Relaxed surfaces of Ce7Ti4O6Se12 (Cm)

Miller indices refer to the conventional cell with roughly a = 28.2 Å, b = 3.8 Å, c = 11.1 Å, beta = 90.4°. A slab's termination, or an adsorbate's site, needn't be the most stable one. Unless it was free, the lattice is the bulk crystal's, which may come from another functional.

A (201) slab with H2O added as an adsorbate (14 Ce, 2 H, 13 O, 24 Se and 8 Ti atoms, net moment 0.2 μB), relaxed in RPBE with the first 36 atoms held:
61
Lattice="7.8022 0 0 1.9389 18.3598 0 0 0 24.4454" pbc="T T F"
Se 3.889 17.892 5.138
Se 7.792 17.895 5.137
Se 3.876 10.925 7.143
Se 7.778 10.924 7.146
Ce 1.939 18.27 7.057
Ce 5.84 18.271 7.054
O 3.9 2.174 7.599
O 7.801 2.174 7.599
Se 3.878 7.455 7.567
Se 7.781 7.456 7.568
Ti 1.929 9.371 7.602
Ti 5.827 9.362 7.603
O 1.952 0.27 8.42
O 5.852 0.269 8.421
Ce 1.95 2.617 8.677
Ce 5.852 2.616 8.678
O 1.941 9.488 9.413
O 5.839 9.49 9.414
Se 1.936 16.23 9.609
Se 5.838 16.228 9.607
Se 3.892 4.688 10.105
Se 7.792 4.689 10.107
Ce 1.958 7.062 10.08
Ce 5.859 7.062 10.073
Ti 3.908 17.905 10.226
Ti 7.803 17.904 10.227
Se 1.931 12.75 10.442
Se 5.832 12.751 10.443
Ce 3.866 10.497 10.476
Ce 7.767 10.494 10.469
Se 3.899 1.318 10.905
Se 7.801 1.318 10.905
O 3.89 8.022 11.073
O 7.788 8.024 11.072
Ce 3.869 14.744 11.58
Ce 7.772 14.742 11.579
O 3.887 17.337 12.08
O 7.786 17.339 12.081
Ce 3.895 3.733 12.893
Ce 7.797 3.756 12.903
Ti 3.897 8 12.886
Ti 7.782 7.975 12.946
O 1.931 15.367 12.879
O 5.833 15.366 12.879
Se 1.997 9.772 13.018
Se 5.784 9.783 13.016
Se 1.966 6.147 13.258
Se 5.819 6.142 13.258
Ce 1.937 17.887 13.373
Ce 5.839 17.885 13.377
Se 1.944 1.965 14.114
Se 5.849 1.971 14.124
Se 3.874 13.159 14.386
Se 7.776 13.157 14.393
Ti 1.926 14.809 14.605
Ti 5.822 14.808 14.604
O 7.79 8.402 15.222
H 8.559 8.994 15.34
H 7.017 8.986 15.35
Se 3.881 16.497 15.451
Se 7.783 16.496 15.45

A (201) slab with H2O added as an adsorbate (14 Ce, 2 H, 13 O, 24 Se and 8 Ti atoms, net moment 0.4 μB), relaxed in RPBE with the first 38 atoms held:
61
Lattice="7.8022 0 0 1.9389 18.3598 0 0 0 24.4454" pbc="T T F"
Se 3.882 16.45 6.486
Se 7.783 16.451 6.486
Ti 1.923 14.756 7.337
Ti 5.824 14.753 7.338
Se 3.874 13.118 7.567
Se 7.776 13.118 7.566
Se 1.948 1.941 7.837
Se 5.849 1.941 7.837
Ce 1.936 17.838 8.569
Ce 5.837 17.837 8.568
Se 1.945 6.153 8.656
Se 5.847 6.151 8.656
Se 1.945 9.731 8.862
Se 5.845 9.734 8.86
Ce 3.899 3.73 9.038
Ce 7.8 3.729 9.038
Ti 3.899 7.994 9.046
Ti 7.794 7.995 9.047
O 1.932 15.327 9.056
O 5.833 15.327 9.057
O 3.882 17.247 9.843
O 7.786 17.247 9.843
Ce 3.869 14.744 10.365
Ce 7.772 14.742 10.366
O 3.89 8.022 10.873
O 7.788 8.024 10.874
Se 3.899 1.318 11.04
Se 7.801 1.318 11.041
Ce 3.866 10.497 11.469
Ce 7.767 10.494 11.477
Se 1.931 12.75 11.504
Se 5.832 12.751 11.503
Ti 3.908 17.905 11.719
Ti 7.803 17.904 11.718
Se 3.892 4.688 11.84
Se 7.792 4.689 11.838
Ce 1.958 7.062 11.865
Ce 5.859 7.062 11.872
O 1.939 9.456 12.39
Se 1.941 16.229 12.445
Se 5.841 16.226 12.446
O 5.827 9.459 12.478
Ce 5.853 2.626 13.246
Ce 1.95 2.631 13.258
O 1.954 0.299 13.522
O 5.853 0.296 13.521
Ti 1.935 9.325 14.225
O 3.905 2.204 14.341
O 7.8 2.203 14.341
Se 3.85 7.487 14.34
Se 7.861 7.465 14.324
Ti 5.792 9.52 14.351
Se 3.836 11.033 14.635
Se 7.814 10.997 14.623
Ce 1.94 18.302 14.889
Ce 5.842 18.305 14.891
O 5.889 8.922 16.544
H 6.682 8.358 16.632
H 5.136 8.328 16.725
Se 7.793 17.938 16.814
Se 3.891 17.993 16.824

A (201) slab with H2O added as an adsorbate (14 Ce, 2 H, 13 O, 24 Se and 8 Ti atoms, net moment 0.1 μB), relaxed in RPBE with the first 38 atoms held:
61
Lattice="7.8022 0 0 1.9389 18.3598 0 0 0 24.4454" pbc="T T F"
Se 3.882 16.45 6.486
Se 7.783 16.451 6.486
Ti 1.923 14.756 7.337
Ti 5.824 14.753 7.338
Se 3.874 13.118 7.567
Se 7.776 13.118 7.566
Se 1.948 1.941 7.837
Se 5.849 1.941 7.837
Ce 1.936 17.838 8.569
Ce 5.837 17.837 8.568
Se 1.945 6.153 8.656
Se 5.847 6.151 8.656
Se 1.945 9.731 8.862
Se 5.845 9.734 8.86
Ce 3.899 3.73 9.038
Ce 7.8 3.729 9.038
Ti 3.899 7.994 9.046
Ti 7.794 7.995 9.047
O 1.932 15.327 9.056
O 5.833 15.327 9.057
O 3.882 17.247 9.843
O 7.786 17.247 9.843
Ce 3.869 14.744 10.365
Ce 7.772 14.742 10.366
O 3.89 8.022 10.873
O 7.788 8.024 10.874
Se 3.899 1.318 11.04
Se 7.801 1.318 11.041
Ce 3.866 10.497 11.469
Ce 7.767 10.494 11.477
Se 1.931 12.75 11.504
Se 5.832 12.751 11.503
Ti 3.908 17.905 11.719
Ti 7.803 17.904 11.718
Se 3.892 4.688 11.84
Se 7.792 4.689 11.838
Ce 1.958 7.062 11.865
Ce 5.859 7.062 11.872
O 1.938 9.459 12.428
O 5.834 9.462 12.421
Se 1.93 16.221 12.436
Se 5.846 16.221 12.44
Ce 1.936 2.618 13.082
O 1.935 0.264 13.511
O 5.848 0.31 13.507
Ce 5.839 2.797 13.92
O 3.707 2.194 14.335
O 7.966 2.22 14.35
Ti 1.903 9.376 14.267
Ti 5.853 9.371 14.261
Se 3.911 7.468 14.384
Se 7.794 7.491 14.368
Se 3.879 10.925 14.694
Se 7.786 10.975 14.675
Ce 1.953 18.34 14.874
Ce 5.805 18.329 14.865
H 4.992 5.462 15.559
O 5.503 4.632 15.696
Se 5.834 1.068 16.629
H 5.291 4.313 16.591
Se 3.881 17.446 16.667

A (201) slab (14 Ce, 12 O, 24 Se and 8 Ti atoms, net moment 0.2 μB), relaxed in RPBE with the first 38 atoms held:
58
Lattice="7.8022 0 0 1.9389 18.3598 0 0 0 24.4454" pbc="T T F"
Se 3.882 16.45 6.486
Se 7.783 16.451 6.486
Ti 1.923 14.756 7.337
Ti 5.824 14.753 7.338
Se 3.874 13.118 7.567
Se 7.776 13.118 7.566
Se 1.948 1.941 7.837
Se 5.849 1.941 7.837
Ce 1.936 17.838 8.569
Ce 5.837 17.837 8.568
Se 1.945 6.153 8.656
Se 5.847 6.151 8.656
Se 1.945 9.731 8.862
Se 5.845 9.734 8.86
Ce 3.899 3.73 9.038
Ce 7.8 3.729 9.038
Ti 3.899 7.994 9.046
Ti 7.794 7.995 9.047
O 1.932 15.327 9.056
O 5.833 15.327 9.057
O 3.882 17.247 9.843
O 7.786 17.247 9.843
Ce 3.869 14.744 10.365
Ce 7.772 14.742 10.366
O 3.89 8.022 10.873
O 7.788 8.024 10.874
Se 3.899 1.318 11.04
Se 7.801 1.318 11.041
Ce 3.866 10.497 11.469
Ce 7.767 10.494 11.477
Se 1.931 12.75 11.504
Se 5.832 12.751 11.503
Ti 3.908 17.905 11.719
Ti 7.803 17.904 11.718
Se 3.892 4.688 11.84
Se 7.792 4.689 11.838
Ce 1.958 7.062 11.865
Ce 5.859 7.062 11.872
O 1.931 9.462 12.419
O 5.829 9.465 12.418
Se 1.933 16.226 12.442
Se 5.85 16.224 12.444
Ce 1.953 2.627 13.089
O 1.952 0.273 13.518
O 5.853 0.32 13.501
Ce 5.857 2.705 13.76
O 3.749 2.223 14.327
O 7.961 2.227 14.329
Ti 1.926 9.362 14.258
Ti 5.821 9.364 14.257
Se 3.878 7.471 14.354
Se 7.767 7.472 14.353
Se 3.87 10.944 14.681
Se 7.775 10.941 14.682
Ce 1.971 18.337 14.891
Ce 5.812 18.338 14.892
Se 5.854 1.064 16.61
Se 3.892 17.45 16.686
